Relaxed structures from a DFT study of C substituting for Si at the coincidence interface of tetragonal MoSi2(110) with Si-terminated 3C-SiC(111)

They can include metastable forms and reference structures, such as a clean host or a free molecule. Learned potentials proposed many of the starting structures, and made any amorphous part.

A periodic cell (C37Mo24Si83), relaxed in r2SCAN with the first 30 atoms held:
144
Lattice="9.0347 0 0 4.4959 7.8367 0 -0.4958 0.0552 24.0466" pbc="T T T"
Si 1.462 2.623 20.817
Si 4.448 2.596 20.824
Si 2.939 5.212 20.77
Si 4.48 7.847 20.835
Si 7.48 7.832 20.814
Si 10.461 7.825 20.773
Si 7.458 2.603 20.939
Si 5.952 5.205 20.933
Si 8.965 5.215 20.911
C 11.989 6.964 21.324
C 2.941 1.724 21.387
C 5.919 1.68 21.503
C 4.384 4.33 21.497
C 7.455 4.339 21.492
C 10.521 4.354 21.494
C 8.992 6.992 21.493
C 9.02 1.738 21.565
C 5.98 6.989 21.563
Si 11.907 6.914 23.203
Si 2.877 1.684 23.277
Si 9.576 2.962 23.502
Mo 2.838 4.301 23.549
Si 7.32 6.858 23.499
Mo 5.127 0.347 23.55
Mo 0.604 0.367 23.583
Si 7.329 1.659 23.645
Si 5.136 2.99 23.623
Si 5.071 5.556 23.643
Mo 7.377 4.29 23.733
Si 9.638 5.598 23.667
Si 2.203 0.995 1.699
Si 2.23 3.616 1.732
Si 4.479 7.545 1.708
Si 8.982 7.553 1.73
Si 6.719 0.975 1.767
Mo 4.467 2.308 1.773
Mo 8.994 2.311 1.804
Si 6.732 3.621 1.826
Si 4.432 4.926 1.764
Si 8.984 4.924 1.819
Mo 6.725 6.229 1.802
Mo 11.246 6.236 1.798
Mo 1.089 0.393 4.027
Mo 5.603 0.392 4.029
Si 3.35 1.703 4.005
Si 7.871 1.703 4.023
Si 5.58 2.996 4.018
Si 10.108 3.001 4.023
Mo 3.336 4.308 4.027
Si 5.601 5.627 4.022
Si 10.126 5.629 4.02
Si 7.837 6.92 4.023
Si 12.358 6.919 4.026
Mo 7.855 4.313 4.055
Si 2.2 1.081 6.253
Si 6.716 1.079 6.277
Mo 4.468 2.389 6.259
Mo 8.978 2.396 6.28
Si 2.213 3.705 6.295
Si 6.73 3.711 6.3
Si 4.454 5.001 6.273
Si 8.971 5.007 6.307
Mo 6.712 6.31 6.285
Mo 11.229 6.314 6.272
Si 4.457 7.618 6.29
Si 8.976 7.62 6.292
Mo 1.073 0.483 8.501
Mo 5.594 0.466 8.507
Si 3.326 1.77 8.499
Si 7.846 1.799 8.541
Si 5.586 3.122 8.538
Mo 3.319 4.369 8.465
Si 10.103 3.097 8.565
Mo 7.863 4.408 8.57
Si 5.569 5.692 8.574
Si 10.134 5.705 8.619
Si 7.819 6.991 8.577
Si 12.347 6.954 8.559
Si -0.129 0.036 10.63
Mo 4.461 2.455 10.615
Si 2.203 1.18 10.778
Si 6.666 1.186 10.762
Mo 8.998 2.484 10.78
Si 6.724 3.718 10.798
Si 2.264 3.786 10.766
Mo 6.64 6.391 10.8
Mo 11.277 6.428 10.8
Si 8.958 7.708 10.78
Si 8.977 5.125 10.938
C 4.488 6.552 11.817
Si 4.451 2.479 13.145
Si 1.361 2.483 13.213
Si 2.923 5.18 13.184
Si 5.95 5.2 13.189
Si 7.535 2.513 13.252
Si 8.953 5.105 13.305
Si 7.39 7.654 13.266
Si 10.502 7.672 13.261
Si 4.437 7.568 13.416
C 2.92 1.614 13.807
C 5.986 1.626 13.829
C 4.446 4.258 13.794
C 8.967 1.549 13.937
C 10.469 4.23 13.886
C 7.441 4.251 13.913
C 8.951 6.86 13.896
C 5.969 6.839 14.079
C 11.934 6.834 14.057
Si 2.937 1.652 15.726
Si 4.452 4.276 15.731
Si 8.972 1.635 15.822
Si 5.977 1.658 15.753
Si 7.453 4.268 15.794
Si 10.465 4.259 15.773
Si 8.952 6.878 15.796
Si 5.963 6.873 15.895
Si 11.953 6.871 15.881
C 4.452 0.8 16.381
C 2.949 3.395 16.378
C 5.95 3.402 16.419
C 8.959 3.394 16.437
C 10.439 5.993 16.449
C 1.46 0.799 16.454
C 7.462 0.794 16.462
C 4.444 5.998 16.468
C 7.471 5.995 16.485
Si 1.46 0.83 18.317
Si 4.457 0.824 18.276
Si 7.471 0.825 18.331
Si 2.949 3.429 18.273
Si 5.959 3.433 18.329
Si 8.954 3.432 18.337
Si 4.449 6.036 18.334
Si 10.449 6.03 18.314
Si 7.462 6.022 18.36
C 1.438 2.576 18.942
C 4.451 2.564 18.934
C 2.933 5.168 18.91
C 7.458 7.78 18.943
C 10.452 7.786 18.907
C 7.458 2.551 19.01
C 5.939 5.177 19.013
C 8.97 5.171 19.011
C 4.46 7.799 18.954

A periodic cell (C37Mo24Si83), relaxed in r2SCAN with the first 30 atoms held:
144
Lattice="9.0347 0 0 4.4959 7.8367 0 -0.4958 0.0552 24.0466" pbc="T T T"
Si 1.462 2.623 20.817
Si 4.448 2.596 20.824
Si 2.939 5.212 20.77
Si 4.48 7.847 20.835
Si 7.48 7.832 20.814
Si 10.461 7.825 20.773
Si 7.458 2.603 20.939
Si 5.952 5.205 20.933
Si 8.965 5.215 20.911
C 11.989 6.964 21.324
C 2.941 1.724 21.387
C 5.919 1.68 21.503
C 4.384 4.33 21.497
C 7.455 4.339 21.492
C 10.521 4.354 21.494
C 8.992 6.992 21.493
C 9.02 1.738 21.565
C 5.98 6.989 21.563
Si 11.907 6.914 23.203
Si 2.877 1.684 23.277
Si 9.576 2.962 23.502
Mo 2.838 4.301 23.549
Si 7.32 6.858 23.499
Mo 5.127 0.347 23.55
Mo 0.604 0.367 23.583
Si 7.329 1.659 23.645
Si 5.136 2.99 23.623
Si 5.071 5.556 23.643
Mo 7.377 4.29 23.733
Si 9.638 5.598 23.667
Si 2.199 0.974 1.697
Si 2.227 3.594 1.727
Si 4.476 7.524 1.704
Si 8.98 7.532 1.725
Si 6.717 0.953 1.763
Mo 4.463 2.286 1.771
Mo 8.991 2.29 1.802
Si 6.73 3.599 1.821
Si 4.428 4.904 1.761
Si 8.981 4.903 1.816
Mo 6.721 6.208 1.801
Mo 11.243 6.214 1.798
Mo 1.082 0.35 4.026
Mo 5.597 0.352 4.025
Si 3.339 1.659 3.996
Si 7.866 1.663 4.017
Si 5.57 2.951 4.011
Si 10.102 2.958 4.019
Mo 3.329 4.266 4.026
Si 5.594 5.584 4.014
Si 10.125 5.589 4.012
Si 7.83 6.878 4.016
Si 12.352 6.879 4.022
Mo 7.849 4.271 4.051
Si 2.185 1.016 6.275
Si 6.715 1.02 6.269
Mo 4.454 2.327 6.257
Mo 8.981 2.321 6.281
Si 2.203 3.641 6.277
Si 6.72 3.641 6.279
Si 4.44 4.939 6.271
Si 8.974 4.947 6.283
Mo 6.699 6.259 6.279
Mo 11.228 6.254 6.273
Si 4.455 7.563 6.287
Si 8.97 7.561 6.271
Mo 5.593 0.384 8.489
Si 3.313 1.698 8.508
Si 5.566 3 8.477
Si 10.084 3.007 8.547
Mo 3.305 4.318 8.487
Mo 7.824 4.307 8.482
Si 5.569 5.61 8.549
Si 7.827 6.917 8.523
Mo 1.06 0.392 8.59
Si 7.835 1.705 8.55
Si 10.107 5.625 8.59
Si 12.345 6.922 8.581
Mo 4.426 2.36 10.61
C 7.554 4.185 10.635
Mo 6.745 6.109 10.746
Mo 11.25 6.295 10.742
Si 8.988 7.629 10.722
Si 2.244 1.036 10.799
Si 6.673 1.066 10.794
Mo 8.822 2.55 10.776
Si 2.213 3.666 10.756
Si 4.422 4.955 10.781
Si 4.478 7.612 10.994
Si 9.132 5.119 11.16
Si 4.472 2.548 13.129
Si 7.559 2.547 13.226
Si 2.927 5.202 13.227
Si 6.017 5.217 13.22
Si 10.505 7.737 13.231
Si 1.376 2.549 13.251
Si 7.408 7.723 13.251
Si 8.986 5.154 13.399
Si 4.469 7.775 13.371
C 2.94 1.677 13.813
C 6 1.679 13.831
C 4.471 4.313 13.822
C 7.464 4.276 13.925
C 10.505 4.279 13.946
C 8.965 6.928 13.902
C 8.987 1.663 14.012
C 5.953 6.905 14.007
C 11.992 6.912 13.969
Si 2.954 1.695 15.739
Si 4.468 4.317 15.748
Si 5.987 1.698 15.754
Si 7.464 4.298 15.806
Si 10.49 4.296 15.814
Si 8.964 6.931 15.798
Si 11.986 6.924 15.837
Si 8.987 1.696 15.859
Si 5.962 6.921 15.855
C 4.465 0.842 16.391
C 2.97 3.429 16.401
C 5.962 3.436 16.429
C 10.466 6.048 16.427
C 1.475 0.835 16.454
C 7.474 0.832 16.459
C 8.973 3.446 16.468
C 4.456 6.043 16.453
C 7.473 6.04 16.459
Si 1.469 0.849 18.318
Si 4.465 0.848 18.283
Si 7.478 0.846 18.331
Si 2.96 3.449 18.287
Si 5.967 3.454 18.337
Si 7.465 6.049 18.349
Si 4.456 6.064 18.327
Si 10.463 6.061 18.306
Si 8.962 3.461 18.354
C 1.445 2.595 18.944
C 4.46 2.583 18.942
C 2.941 5.191 18.905
C 7.465 7.8 18.942
C 10.459 7.808 18.907
C 7.466 2.57 19.012
C 5.945 5.199 19.006
C 8.977 5.201 19.003
C 4.466 7.82 18.952

A periodic cell (C37Mo24Si83), relaxed in r2SCAN with the first 30 atoms held:
144
Lattice="9.0347 0 0 4.4959 7.8367 0 -0.4958 0.0552 24.0466" pbc="T T T"
Si 1.462 2.623 20.817
Si 4.448 2.596 20.824
Si 2.939 5.212 20.77
Si 4.48 7.847 20.835
Si 7.48 7.832 20.814
Si 10.461 7.825 20.773
Si 7.458 2.603 20.939
Si 5.952 5.205 20.933
Si 8.965 5.215 20.911
C 11.989 6.964 21.324
C 2.941 1.724 21.387
C 5.919 1.68 21.503
C 4.384 4.33 21.497
C 7.455 4.339 21.492
C 10.521 4.354 21.494
C 8.992 6.992 21.493
C 9.02 1.738 21.565
C 5.98 6.989 21.563
Si 11.907 6.914 23.203
Si 2.877 1.684 23.277
Si 9.576 2.962 23.502
Mo 2.838 4.301 23.549
Si 7.32 6.858 23.499
Mo 5.127 0.347 23.55
Mo 0.604 0.367 23.583
Si 7.329 1.659 23.645
Si 5.136 2.99 23.623
Si 5.071 5.556 23.643
Mo 7.377 4.29 23.733
Si 9.638 5.598 23.667
Si 2.205 0.954 1.713
Si 2.234 3.572 1.741
Si 4.484 7.507 1.72
Si 8.986 7.513 1.74
Si 6.722 0.933 1.774
Mo 4.47 2.266 1.792
Mo 8.996 2.269 1.819
Si 6.738 3.579 1.83
Si 4.433 4.883 1.773
Si 8.986 4.882 1.826
Mo 6.725 6.19 1.818
Mo 11.247 6.191 1.82
Si 3.35 1.619 4.041
Si 7.882 1.622 4.038
Si 5.586 2.915 4.027
Si 10.114 2.913 4.047
Si 5.605 5.547 4.035
Si 10.132 5.547 4.033
Si 7.838 6.842 4.042
Si 12.361 6.839 4.042
Mo 1.095 0.313 4.067
Mo 5.605 0.323 4.058
Mo 3.345 4.219 4.061
Mo 7.859 4.231 4.074
Si 6.737 0.956 6.296
Mo 8.987 2.274 6.314
Si 2.207 3.586 6.309
Si 6.757 3.594 6.296
Si 4.448 4.885 6.3
Si 8.983 4.881 6.333
Mo 6.721 6.184 6.311
Mo 11.236 6.19 6.299
Si 4.466 7.5 6.3
Si 8.985 7.491 6.292
Si 2.209 0.963 6.398
Mo 4.462 2.264 6.372
Mo 5.589 0.348 8.513
C 3.973 1.985 8.474
Si 5.72 2.997 8.522
Mo 3.336 4.195 8.53
Mo 0.996 0.265 8.576
Si 7.888 1.623 8.59
Si 10.141 2.846 8.635
Mo 7.898 4.247 8.612
Si 10.133 5.548 8.609
Si 5.6 5.556 8.575
Si 12.355 6.837 8.592
Si 7.818 6.91 8.56
Mo 4.471 2.298 10.52
Si 2.273 0.965 10.605
Si 8.974 7.519 10.748
Si 6.671 0.954 10.752
Si 4.459 4.889 10.754
Mo 6.71 6.202 10.792
Mo 11.242 6.19 10.752
Mo 8.98 2.234 10.941
Si 2.232 3.567 10.854
Si 6.695 3.583 10.873
Si 4.469 7.448 10.913
Si 8.986 4.915 10.97
Si 4.456 2.568 13.096
Si 1.425 2.626 13.241
Si 2.916 5.233 13.193
Si 6.013 5.261 13.213
Si 7.402 7.729 13.172
Si 10.49 7.778 13.202
Si 7.495 2.648 13.27
Si 8.969 5.169 13.296
Si 4.461 7.845 13.318
C 2.939 1.687 13.779
C 5.982 1.715 13.819
C 4.464 4.337 13.786
C 8.979 1.75 13.936
C 10.489 4.339 13.931
C 8.96 6.94 13.85
C 11.991 6.962 13.915
C 7.461 4.352 13.965
C 5.931 6.961 13.973
Si 2.951 1.716 15.708
Si 5.977 1.73 15.744
Si 4.463 4.342 15.723
Si 8.982 1.746 15.829
Si 7.463 4.344 15.821
Si 10.481 4.337 15.796
Si 8.96 6.95 15.762
Si 5.951 6.958 15.827
Si 11.984 6.957 15.803
C 1.463 0.871 16.424
C 4.46 0.861 16.367
C 7.476 0.866 16.427
C 2.963 3.453 16.372
C 5.956 3.466 16.419
C 4.45 6.071 16.426
C 7.464 6.084 16.449
C 10.466 6.083 16.408
C 8.971 3.481 16.462
Si 1.463 0.87 18.304
Si 4.462 0.862 18.27
Si 7.479 0.865 18.316
Si 2.957 3.465 18.272
Si 5.962 3.471 18.331
Si 4.452 6.08 18.312
Si 7.46 6.073 18.342
Si 10.463 6.081 18.293
Si 8.961 3.478 18.351
C 1.444 2.61 18.938
C 4.456 2.596 18.932
C 2.939 5.205 18.895
C 4.463 7.834 18.94
C 7.46 7.82 18.933
C 10.46 7.826 18.897
C 7.464 2.586 19.003
C 5.942 5.216 18.997
C 8.975 5.22 18.993

A periodic cell (C37Mo24Si83), relaxed in r2SCAN with the first 30 atoms held:
144
Lattice="9.0347 0 0 4.4959 7.8367 0 -0.4958 0.0552 24.0466" pbc="T T T"
Si 1.462 2.623 20.817
Si 4.448 2.596 20.824
Si 2.939 5.212 20.77
Si 4.48 7.847 20.835
Si 7.48 7.832 20.814
Si 10.461 7.825 20.773
Si 7.458 2.603 20.939
Si 5.952 5.205 20.933
Si 8.965 5.215 20.911
C 11.989 6.964 21.324
C 2.941 1.724 21.387
C 5.919 1.68 21.503
C 4.384 4.33 21.497
C 7.455 4.339 21.492
C 10.521 4.354 21.494
C 8.992 6.992 21.493
C 9.02 1.738 21.565
C 5.98 6.989 21.563
Si 11.907 6.914 23.203
Si 2.877 1.684 23.277
Si 9.576 2.962 23.502
Mo 2.838 4.301 23.549
Si 7.32 6.858 23.499
Mo 5.127 0.347 23.55
Mo 0.604 0.367 23.583
Si 7.329 1.659 23.645
Si 5.136 2.99 23.623
Si 5.071 5.556 23.643
Mo 7.377 4.29 23.733
Si 9.638 5.598 23.667
Si 2.189 0.94 1.706
Si 2.216 3.558 1.731
Si 4.465 7.49 1.705
Si 8.97 7.497 1.729
Si 6.708 0.919 1.766
Mo 4.451 2.251 1.772
Mo 8.978 2.256 1.805
Si 6.72 3.563 1.824
Si 4.417 4.869 1.764
Si 8.971 4.868 1.823
Mo 6.709 6.173 1.804
Mo 11.231 6.176 1.804
Mo 1.059 0.282 4.029
Mo 5.576 0.285 4.027
Si 3.319 1.593 4.005
Si 7.847 1.595 4.024
Si 5.551 2.885 4.022
Si 10.079 2.888 4.029
Mo 3.306 4.198 4.031
Si 5.57 5.513 4.016
Si 10.1 5.518 4.02
Si 7.809 6.81 4.023
Si 12.33 6.81 4.032
Mo 7.826 4.2 4.057
Si 2.159 0.921 6.282
Si 6.684 0.923 6.278
Mo 4.427 2.224 6.266
Mo 8.949 2.225 6.293
Si 2.167 3.541 6.282
Si 6.692 3.541 6.293
Si 4.404 4.837 6.297
Si 8.934 4.836 6.311
Mo 6.671 6.152 6.274
Mo 11.187 6.158 6.275
Si 4.42 7.461 6.286
Si 8.941 7.459 6.27
Mo 1.013 0.254 8.549
Mo 5.538 0.267 8.5
Si 3.26 1.599 8.514
Si 5.533 2.875 8.545
Mo 3.295 4.186 8.466
Mo 7.802 4.172 8.544
Si 7.765 6.774 8.489
Si 7.813 1.58 8.576
Si 10.035 2.891 8.629
Si 10.092 5.448 8.612
Si 5.523 5.471 8.554
Si 12.294 6.784 8.565
Si 2.019 1.323 10.642
Si 8.956 7.253 10.583
Mo 4.394 2.205 10.675
Mo 6.636 6.079 10.7
Si 6.595 0.897 10.784
Si 6.578 3.56 10.797
Si 4.296 4.763 10.756
Mo 11.18 6.215 10.759
Si 4.42 7.416 10.845
Mo 8.78 2.182 10.897
Si 8.955 4.777 10.889
C 3.157 0.221 11.552
Si 1.462 2.635 13.241
Si 4.526 2.657 13.185
Si 2.996 5.282 13.175
Si 6.08 5.33 13.206
Si 10.563 7.823 13.234
Si 0.044 0.068 13.314
Si 7.567 2.666 13.266
Si 9.012 5.24 13.281
Si 3.054 0.087 13.354
C 4.542 4.424 13.831
C 3.004 1.826 13.926
C 6.045 1.759 13.859
C 7.521 4.386 13.948
C 10.543 4.377 13.867
C 9.043 6.985 13.899
C 12.076 7.005 13.913
C 9.04 1.782 13.985
C 6.044 7.045 13.952
Si 4.517 4.394 15.748
Si 2.998 1.793 15.787
Si 6.025 1.762 15.769
Si 9.03 1.772 15.85
Si 7.51 4.374 15.812
Si 10.53 4.368 15.777
Si 6.013 7.005 15.825
Si 9.019 6.98 15.795
Si 12.044 6.995 15.805
C 4.505 0.895 16.398
C 7.519 0.895 16.447
C 3.009 3.522 16.412
C 6.004 3.501 16.431
C 4.509 6.12 16.435
C 10.524 6.111 16.408
C 1.51 0.907 16.455
C 9.019 3.516 16.459
C 7.512 6.112 16.453
Si 1.489 0.889 18.32
Si 4.49 0.881 18.286
Si 7.504 0.883 18.326
Si 2.982 3.5 18.291
Si 5.99 3.493 18.337
Si 8.989 3.501 18.349
Si 4.484 6.107 18.318
Si 7.486 6.091 18.344
Si 10.495 6.099 18.296
C 1.467 2.631 18.944
C 4.479 2.617 18.939
C 2.968 5.233 18.906
C 7.483 7.835 18.942
C 10.484 7.841 18.904
C 7.489 2.604 19.006
C 5.966 5.234 19.003
C 9 5.238 18.994
C 4.486 7.855 18.952

A slab (C37Mo24Si83, net moment 8.6 μB), relaxed in r2SCAN with the first 30 atoms held:
144
Lattice="9.0347 0 0 4.4959 7.8367 0 0 0 34.61" pbc="T T F"
Si 11.976 5.209 14.015
Si 10.463 7.821 14.015
Si 9.02 0.008 14.079
Si 4.449 2.593 14.068
Si 10.499 2.619 14.06
Si 7.482 7.828 14.06
Si 7.46 2.6 14.18
Si 5.953 5.201 14.18
Si 8.967 5.21 14.155
C 2.943 1.721 14.632
C 11.991 6.961 14.568
C 5.921 1.676 14.744
C 4.386 4.327 14.744
C 7.457 4.336 14.736
C 10.523 4.35 14.737
C 8.995 6.988 14.737
C 9.022 1.736 14.808
C 5.981 6.987 14.808
Si 11.908 6.913 16.448
Si 2.877 1.683 16.521
Si 9.576 2.962 16.745
Si 7.32 6.857 16.745
Mo 5.128 0.347 16.794
Mo 0.604 0.366 16.828
Mo 2.838 4.3 16.794
Si 7.329 1.659 16.888
Si 5.136 2.991 16.867
Si 5.072 5.556 16.888
Si 9.637 5.598 16.912
Mo 7.377 4.289 16.978
Si 4.469 2.605 6.505
Si 7.476 2.604 6.509
Si 10.484 2.603 6.497
Si 5.964 5.213 6.509
Si 8.971 5.212 6.506
Si 11.987 5.213 6.515
Si 7.46 7.823 6.497
Si 10.472 7.828 6.515
Si 13.486 7.827 6.512
C 2.959 1.731 7.111
C 5.972 1.733 7.138
C 8.983 1.733 7.132
C 4.46 4.343 7.138
C 7.469 4.342 7.14
C 10.478 4.34 7.129
C 5.958 6.954 7.133
C 8.965 6.954 7.129
C 11.98 6.955 7.132
Si 2.959 1.73 9.01
Si 5.972 1.734 9.038
Si 8.982 1.734 9.032
Si 4.462 4.343 9.038
Si 7.467 4.341 9.04
Si 10.474 4.339 9.028
Si 5.959 6.953 9.032
Si 8.961 6.951 9.028
Si 11.979 6.955 9.033
C 4.46 0.86 9.647
C 2.951 3.466 9.647
C 10.469 6.08 9.649
C 1.459 0.862 9.651
C 7.481 0.861 9.663
C 5.968 3.473 9.685
C 8.97 3.472 9.678
C 4.455 6.086 9.663
C 7.46 6.078 9.678
Si 1.461 0.863 11.542
Si 4.463 0.858 11.535
Si 2.951 3.469 11.535
Si 10.466 6.078 11.539
Si 7.483 0.861 11.558
Si 5.969 3.474 11.591
Si 8.961 3.473 11.582
Si 4.456 6.087 11.558
Si 7.458 6.069 11.582
C 11.978 5.209 12.14
C 10.464 7.822 12.14
C 4.457 2.598 12.178
C 7.468 2.582 12.242
C 10.475 2.604 12.176
C 5.941 5.218 12.242
C 8.975 5.215 12.227
C 7.457 7.815 12.176
C 13.499 7.835 12.183
Si 1.711 1.007 18.998
Si 10.775 3.627 19.027
Si 8.493 7.566 19.029
Si 13.023 7.559 19.004
Si 6.227 0.986 19.064
Mo 3.976 2.32 19.077
Mo 8.501 2.323 19.104
Si 6.242 3.632 19.121
Si 3.94 4.937 19.063
Si 8.491 4.935 19.117
Mo 6.231 6.243 19.105
Mo 10.752 6.245 19.103
Mo 0.602 0.365 21.341
Mo 5.114 0.366 21.346
Si 2.862 1.674 21.314
Si 7.385 1.675 21.322
Si 5.089 2.964 21.324
Si 9.623 2.971 21.322
Mo 2.849 4.281 21.343
Si 5.114 5.598 21.325
Si 9.64 5.602 21.32
Si 7.349 6.893 21.33
Si 11.87 6.893 21.329
Mo 7.365 4.284 21.361
Si 1.723 1.013 23.589
Si 6.241 1.016 23.593
Mo 3.981 2.323 23.603
Mo 8.506 2.327 23.586
Si 6.241 3.635 23.593
Si 10.764 3.635 23.588
Si 3.971 4.934 23.591
Si 8.49 4.937 23.599
Mo 6.233 6.245 23.606
Mo 10.75 6.245 23.603
Si 8.489 7.551 23.605
Si 13.014 7.552 23.587
Mo 0.589 0.369 25.827
Si 7.406 1.691 25.836
Mo 7.362 4.272 25.828
Mo 5.127 0.371 25.853
Si 2.859 1.656 25.88
Si 5.103 2.976 25.864
Si 9.633 2.98 25.855
Mo 2.848 4.284 25.852
Si 5.106 5.592 25.881
Si 9.611 5.602 25.882
Si 7.328 6.879 25.917
Si 11.873 6.892 25.863
Mo 4.048 2.179 28.006
Mo 8.566 2.363 28.008
Mo 6.16 6.203 28.045
Mo 10.654 6.373 28.006
C 4.872 0.224 28.084
Si 1.697 0.964 28.141
Si 6.476 1.152 28.102
Si 6.282 3.661 28.118
Si 10.833 3.676 28.136
Si 3.931 4.911 28.137
Si 8.43 4.939 28.142
Si 13.051 7.573 28.117

A slab (C37Mo24Si83, net moment 2.4 μB), relaxed in r2SCAN with the first 30 atoms held:
144
Lattice="9.0347 0 0 4.4959 7.8367 0 0 0 34.61" pbc="T T F"
Si 11.976 5.209 14.015
Si 10.463 7.821 14.015
Si 9.02 0.008 14.079
Si 4.449 2.593 14.068
Si 10.499 2.619 14.06
Si 7.482 7.828 14.06
Si 7.46 2.6 14.18
Si 5.953 5.201 14.18
Si 8.967 5.21 14.155
C 2.943 1.721 14.632
C 11.991 6.961 14.568
C 5.921 1.676 14.744
C 4.386 4.327 14.744
C 7.457 4.336 14.736
C 10.523 4.35 14.737
C 8.995 6.988 14.737
C 9.022 1.736 14.808
C 5.981 6.987 14.808
Si 11.908 6.913 16.448
Si 2.877 1.683 16.521
Si 9.576 2.962 16.745
Si 7.32 6.857 16.745
Mo 5.128 0.347 16.794
Mo 0.604 0.366 16.828
Mo 2.838 4.3 16.794
Si 7.329 1.659 16.888
Si 5.136 2.991 16.867
Si 5.072 5.556 16.888
Si 9.637 5.598 16.912
Mo 7.377 4.289 16.978
C 4.463 0.868 5.284
Si 9.009 0.026 6.403
Si 3.141 0.094 6.448
Si 5.778 0.103 6.447
Si 4.462 2.385 6.442
Si 6.009 5.216 6.4
Si 10.506 2.574 6.546
Si 8.948 5.257 6.522
Si 7.449 2.595 6.574
Si 11.982 5.215 6.735
C 4.47 4.283 6.916
C 11.927 6.998 6.916
C 6.017 6.991 6.959
C 8.979 1.728 7.122
C 7.466 4.346 7.134
C 10.468 4.344 7.091
C 2.925 1.754 7.243
C 5.998 1.752 7.259
C 8.963 6.925 7.257
Si 5.986 6.969 8.939
Si 8.985 1.724 9.025
Si 4.465 4.319 8.985
Si 7.461 4.349 9.03
Si 10.471 4.34 9.046
Si 11.958 6.97 8.981
Si 2.953 1.73 9.067
Si 5.969 1.734 9.086
Si 8.956 6.949 9.082
C 4.458 6.089 9.546
C 2.956 3.479 9.648
C 1.45 0.847 9.651
C 4.458 0.86 9.695
C 7.486 0.851 9.657
C 5.961 3.484 9.679
C 8.965 3.469 9.662
C 7.443 6.078 9.678
C 10.48 6.081 9.651
Si 1.457 0.852 11.541
Si 2.956 3.476 11.541
Si 4.458 6.088 11.52
Si 10.474 6.08 11.545
Si 4.462 0.858 11.56
Si 7.485 0.85 11.559
Si 5.962 3.482 11.592
Si 8.962 3.473 11.579
Si 7.448 6.071 11.581
C 11.987 5.215 12.128
C 10.467 7.821 12.143
C 4.457 2.602 12.181
C 7.466 2.581 12.225
C 10.477 2.602 12.164
C 5.935 5.221 12.23
C 8.974 5.216 12.214
C 7.453 7.813 12.18
C 13.497 7.825 12.171
Si 1.713 1.008 19
Si 10.776 3.626 19.029
Si 8.494 7.566 19.029
Si 13.024 7.559 19.005
Si 6.23 0.986 19.066
Mo 3.978 2.32 19.072
Mo 8.503 2.323 19.101
Si 6.242 3.631 19.122
Si 3.942 4.937 19.066
Si 8.494 4.935 19.118
Mo 6.232 6.243 19.101
Mo 10.754 6.244 19.098
Mo 0.604 0.365 21.332
Mo 5.118 0.368 21.337
Si 2.865 1.675 21.314
Si 7.389 1.675 21.326
Si 5.092 2.965 21.328
Si 9.625 2.97 21.329
Mo 2.852 4.279 21.337
Si 5.116 5.599 21.326
Si 9.643 5.601 21.319
Si 7.352 6.894 21.328
Si 11.876 6.894 21.33
Mo 7.368 4.283 21.357
Si 1.725 1.014 23.581
Si 6.244 1.016 23.587
Mo 3.981 2.321 23.6
Mo 8.503 2.331 23.588
Si 6.246 3.633 23.603
Si 10.762 3.63 23.6
Si 3.976 4.933 23.587
Si 8.492 4.934 23.598
Mo 6.24 6.238 23.588
Mo 10.751 6.242 23.579
Si 8.491 7.552 23.6
Si 13.023 7.558 23.608
Mo 0.583 0.353 25.793
Mo 5.131 0.362 25.824
Mo 2.854 4.292 25.824
Mo 7.37 4.283 25.838
Si 11.877 6.894 25.844
Si 2.856 1.669 25.914
Si 7.396 1.685 25.881
Si 9.64 2.942 25.908
Si 5.089 2.962 25.883
Si 5.129 5.6 25.881
Si 9.631 5.593 25.853
Si 7.336 6.92 25.908
Mo 3.976 2.317 28.044
Mo 10.775 6.255 27.982
Si 13.028 7.56 28.042
Si 6.239 0.988 28.084
Mo 8.505 2.353 28.055
Si 6.252 3.636 28.069
Si 10.775 3.689 28.12
Si 3.949 4.942 28.084
Si 8.526 4.953 28.083
Mo 6.26 6.229 28.055
Si 8.549 7.533 28.12
